Relaxed structures: LaHfNO2

In LaHfNO2, one N atom in 6 was replaced by C, P or S. All runs used one cell of 30 atoms, in which the atoms and the lattice relaxed.

LaHfNO2 (I212121), relaxed in HSE06:
{"group": "I2_12_12_1", "cell": {"a": 5.843, "b": 5.86, "c": 8.103}, "sites": [["Hf", "4b", 0.25, 0.0156, 0.5], ["La", "4a", 0.2288, 0.5, 0.75], ["N", "4c", 0, 0.25, 0.5622], ["O", "4a", 0.1443, 0, 0.25], ["O", "4c", 0, 0.25, 0.9434]]}

C substituting for N in LaHfNO2 (I212121), 1 in 6, spin-polarized, relaxed in r2SCAN:
30
Lattice="-5.8613 -0.0576 0 0 0 8.1141 -2.844 8.8266 4.057" pbc="T T T"
O -6.622 2.944 2.026
La -4.192 2.99 1.989
C -2.916 1.447 3.65
O -2.805 4.465 3.608
N -2.928 7.393 3.572
Hf -4.48 -0.028 4.044
Hf -1.352 2.922 4.044
Hf -4.336 5.953 4.052
Hf -7.303 8.672 4.064
O -5.709 4.341 4.532
N -5.847 1.418 4.567
N -5.842 7.278 4.556
La -4.485 8.731 6.046
La -1.418 0.045 6.092
La -4.414 2.849 6.092
O -1.982 3.072 6.09
La -7.157 5.769 6.076
O -3.73 5.928 6.096
O -7.916 8.719 6.083
O -5.847 1.418 7.643
N -5.748 4.328 7.629
O -5.872 7.256 7.665
Hf -1.374 3.049 8.121
Hf -4.341 5.768 8.109
O -2.916 1.447 8.483
N -2.834 4.443 8.613
O -2.968 7.38 8.589
La -7.381 5.894 10.133
O -6.695 8.648 10.147
O -4.946 5.793 10.153

C substituting for N in LaHfNO2 (I212121), 1 in 6, spin-polarized, relaxed in PBEsol:
30
Lattice="-5.8267 -0.0464 0 0 0 8.0591 -2.8437 8.7903 4.0295" pbc="T T T"
O -6.583 2.935 2.009
La -4.174 2.986 2.007
N -2.918 7.37 3.526
C -2.902 1.446 3.639
O -2.777 4.477 3.559
Hf -4.44 -0.026 4.012
Hf -1.364 2.917 4.012
Hf -4.316 5.938 4.027
Hf -7.267 8.654 4.041
N -5.815 1.423 4.502
O -5.665 4.32 4.521
N -5.817 7.257 4.535
O -1.998 3.056 6.043
La -7.118 5.741 6.028
O -7.891 8.7 6.038
La -4.474 8.695 6.036
La -1.401 0.047 6.057
La -4.403 2.845 6.057
O -3.702 5.92 6.057
O -5.815 1.423 7.558
N -5.729 4.312 7.555
O -5.87 7.205 7.589
Hf -1.38 3.028 8.071
Hf -4.331 5.744 8.057
O -2.902 1.446 8.462
N -2.83 4.425 8.565
O -2.982 7.362 8.55
O -4.946 5.762 10.086
La -7.356 5.895 10.057
O -6.649 8.626 10.073

P substituting for N in LaHfNO2 (I212121), 1 in 6, relaxed in r2SCAN:
30
Lattice="-5.9346 -0.1433 0 0 0 8.1187 -2.752 8.9353 4.0594" pbc="T T T"
La -4.224 3.167 1.827
O -6.605 3.032 2.036
N -2.973 7.556 3.614
P -2.931 1.43 3.681
O -2.526 4.717 3.698
Hf -4.267 5.959 4.023
Hf -1.115 3.056 4.075
Hf -7.336 8.662 4.059
O -5.496 4.246 4.538
N -5.875 7.215 4.508
N -5.899 1.358 4.738
La -4.39 8.628 5.887
La -1.517 0.137 6.146
La -4.346 2.722 6.146
O -1.859 3.246 6.089
La -7.2 5.717 6.055
O -3.729 6.111 6.111
O -7.944 8.619 6.096
O -5.899 1.358 7.743
N -5.642 4.238 7.673
O -6.088 7.077 7.757
Hf -1.279 3.133 8.118
Hf -4.347 5.835 8.082
Hf -7.5 8.739 8.135
O -2.931 1.43 8.298
N -2.74 4.579 8.567
O -3.119 7.549 8.597
La -7.35 5.934 10.115
O -6.756 8.548 10.149
O -4.886 5.683 10.17

P substituting for N in LaHfNO2 (I212121), 1 in 6, relaxed in PBEsol:
30
Lattice="-5.8989 -0.1432 0 0 0 8.0608 -2.7344 8.8868 4.0304" pbc="T T T"
La -4.183 3.169 1.83
O -6.545 3.013 2.018
O -2.52 4.683 3.64
N -2.954 7.514 3.574
P -2.914 1.421 3.663
Hf -1.107 3.041 4.045
Hf -4.241 5.924 3.992
Hf -7.291 8.621 4.033
O -5.458 4.219 4.526
N -5.842 7.17 4.487
N -5.863 1.35 4.723
La -4.378 8.561 5.86
O -1.867 3.248 6.042
La -7.15 5.674 6.012
O -7.916 8.573 6.048
La -1.508 0.14 6.107
La -4.319 2.703 6.107
O -3.685 6.088 6.065
N -5.608 4.215 7.605
O -5.863 1.35 7.655
O -6.042 7.047 7.671
Hf -4.32 5.806 8.023
Hf -1.271 3.109 8.064
Hf -7.455 8.689 8.075
O -2.914 1.421 8.248
N -2.72 4.56 8.518
O -3.103 7.511 8.557
La -7.31 5.913 10.042
O -4.877 5.642 10.096
O -6.694 8.482 10.072

P substituting for N in LaHfNO2 (I212121), 1 in 6, relaxed in HSE06:
30
Lattice="-5.9214 -0.1494 0 0 0 8.1129 -2.7367 8.9334 4.0565" pbc="T T T"
La -4.207 3.174 1.82
O -6.572 3.022 2.034
N -2.969 7.56 3.608
P -2.923 1.427 3.673
O -2.505 4.725 3.691
Hf -4.253 5.954 4.021
Hf -1.106 3.056 4.071
Hf -7.316 8.653 4.056
O -5.474 4.236 4.546
N -5.862 7.202 4.512
N -5.884 1.352 4.742
La -4.376 8.612 5.877
La -1.508 0.146 6.138
La -4.338 2.707 6.138
O -1.858 3.252 6.084
La -7.174 5.702 6.055
O -3.707 6.123 6.109
O -7.933 8.616 6.091
O -5.884 1.352 7.721
N -5.615 4.227 7.664
O -6.079 7.062 7.748
Hf -1.267 3.134 8.113
Hf -4.331 5.832 8.078
Hf -7.477 8.73 8.128
O -2.923 1.427 8.29
N -2.721 4.585 8.569
O -3.11 7.551 8.602
La -7.331 5.936 10.112
O -6.725 8.534 10.141
O -4.877 5.664 10.166

S substituting for N in LaHfNO2 (I212121), 1 in 6, relaxed in r2SCAN:
30
Lattice="-5.9168 -0.104 0 0 0 8.0878 -2.8037 8.9731 4.0439" pbc="T T T"
La -4.26 3.212 1.819
O -6.659 3.041 2.035
S -2.933 1.452 3.645
N -2.98 7.575 3.595
O -2.631 4.664 3.651
Hf -4.292 6.005 4.011
Hf -7.33 8.757 4.049
Hf -1.136 3.083 4.078
O -5.575 4.321 4.534
N -5.885 7.294 4.479
N -5.891 1.4 4.662
La -4.409 8.665 5.863
La -7.195 5.798 6.05
La -1.486 0.115 6.15
La -4.379 2.789 6.15
O -1.916 3.186 6.054
O -3.744 6.139 6.08
O -7.926 8.732 6.079
N -5.689 4.303 7.639
O -5.891 1.4 7.701
O -6.038 7.213 7.695
Hf -1.339 3.12 8.093
Hf -4.377 5.873 8.054
Hf -7.533 8.795 8.122
O -2.933 1.452 8.317
N -2.784 4.583 8.522
O -3.094 7.556 8.578
O -4.925 5.738 10.124
La -7.39 5.975 10.093
O -6.752 8.692 10.098

S substituting for N in LaHfNO2 (I212121), 1 in 6, relaxed in PBEsol:
30
Lattice="-5.882 -0.1054 0 0 0 8.0313 -2.7843 8.9207 4.0157" pbc="T T T"
La -4.218 3.209 1.822
O -6.599 3.017 2.018
S -2.915 1.443 3.626
O -2.627 4.623 3.59
N -2.96 7.529 3.556
Hf -1.13 3.066 4.048
Hf -4.267 5.966 3.981
Hf -7.286 8.71 4.023
O -5.538 4.292 4.525
N -5.852 7.244 4.459
N -5.856 1.39 4.649
La -4.396 8.597 5.838
O -1.924 3.184 6.009
La -7.145 5.752 6.01
O -3.699 6.112 6.035
O -7.897 8.684 6.033
La -1.476 0.12 6.11
La -4.354 2.766 6.11
O -5.856 1.39 7.615
N -5.654 4.278 7.572
O -5.987 7.183 7.606
Hf -1.328 3.097 8.039
Hf -4.347 5.841 7.997
Hf -7.484 8.74 8.063
O -2.915 1.443 8.271
N -2.762 4.562 8.474
O -3.076 7.514 8.54
La -7.351 5.949 10.026
O -6.69 8.622 10.024
O -4.915 5.694 10.051

S substituting for N in LaHfNO2 (I212121), 1 in 6, relaxed in HSE06:
30
Lattice="-5.8976 -0.1113 0 0 0 8.0791 -2.7838 8.9799 4.0396" pbc="T T T"
La -4.234 3.242 1.817
O -6.613 3.038 2.032
S -2.921 1.45 3.628
O -2.617 4.66 3.626
N -2.968 7.576 3.587
Hf -4.274 6.004 4.007
Hf -7.302 8.759 4.044
Hf -1.124 3.085 4.076
O -5.55 4.315 4.542
N -5.865 7.285 4.481
N -5.87 1.395 4.669
La -4.393 8.639 5.856
O -1.914 3.202 6.045
La -1.482 0.119 6.15
La -4.361 2.782 6.15
La -7.154 5.792 6.051
O -3.713 6.151 6.075
O -7.911 8.731 6.072
N -5.659 4.305 7.626
O -5.87 1.395 7.677
O -6.009 7.22 7.666
Hf -4.352 5.877 8.046
Hf -1.325 3.122 8.084
Hf -7.502 8.796 8.116
O -2.921 1.45 8.303
N -2.762 4.595 8.521
O -3.076 7.565 8.581
O -4.913 5.729 10.114
La -7.37 5.977 10.091
O -6.712 8.678 10.085
